Relaxed crystal structures

Sc3SiTe2 (P-3m1), relaxed in r2SCAN:
{"group": "P-3m1", "cell": {"a": 4.045, "c": 10.164}, "sites": [["Sc", "1a", 0, 0, 0], ["Sc", "2d", "2/3", "1/3", 0.3645], ["Si", "1b", 0, 0, 0.5], ["Te", "2d", "1/3", "2/3", 0.1729]]}

SrScSi (P4/nmm), relaxed in PBEsol:
{"group": "P4/nmm", "origin": 2, "cell": {"a": 4.627, "c": 7.365}, "sites": [["Sc", "2a", 0.75, 0.25, 0], ["Si", "2c", 0.25, 0.25, 0.2029], ["Sr", "2c", 0.25, 0.25, 0.6497]]}

Sc3SiTe2 (C2/m), relaxed in r2SCAN:
{"group": "C2/m", "cell": {"a": 7.022, "b": 12.162, "c": 7.119, "beta": 109.18}, "sites": [["Sc", "4i", 0.285, 0, 0.782], ["Sc", "8j", 0.2465, 0.3214, 0.7773], ["Si", "4g", 0, 0.3321, 0], ["Te", "2a", 0, 0, 0], ["Te", "2d", 0, 0.5, 0.5], ["Te", "4h", 0, 0.1602, 0.5]]}

Sc4SiBiTe2 (R-3m), relaxed in r2SCAN:
{"group": "R-3m", "cell": {"a": 4.096, "c": 40.885}, "sites": [["Sc", "6c", 0, 0, 0.3668], ["Sc", "6c", 0, 0, 0.1233], ["Si", "3a", 0, 0, 0], ["Te", "6c", 0, 0, 0.2529], ["Bi", "3b", 0, 0, 0.5]]}

Lu2Sc2SiBiTe2 (R-3m), relaxed in r2SCAN:
{"group": "R-3m", "cell": {"a": 4.171, "c": 41.388}, "sites": [["Sc", "6c", 0, 0, 0.3654], ["Lu", "6c", 0, 0, 0.122], ["Si", "3a", 0, 0, 0], ["Te", "6c", 0, 0, 0.2552], ["Bi", "3b", 0, 0, 0.5]]}

Lu2Sc2SiBiTe2 (Cmmm), relaxed in r2SCAN:
{"group": "Cmmm", "cell": {"a": 11.781, "b": 8.418, "c": 4.16}, "sites": [["Si", "2a", 0, 0, 0], ["Bi", "2b", 0.5, 0, 0], ["Te", "4f", 0.25, 0.25, 0.5], ["Lu", "4g", 0.236, 0, 0], ["Sc", "4j", 0, 0.2245, 0.5]]}

Lu2Sc2SiBiTe2 (C2/m), relaxed in r2SCAN:
{"group": "C2/m", "cell": {"a": 13.925, "b": 4.15, "c": 7.3, "beta": 100.18}, "sites": [["Si", "2a", 0, 0, 0], ["Bi", "2d", 0, 0.5, 0.5], ["Te", "4i", 0.2454, 0, 0.7383], ["Sc", "4i", 0.1125, 0, 0.3407], ["Lu", "4i", 0.6136, 0, 0.8937]]}
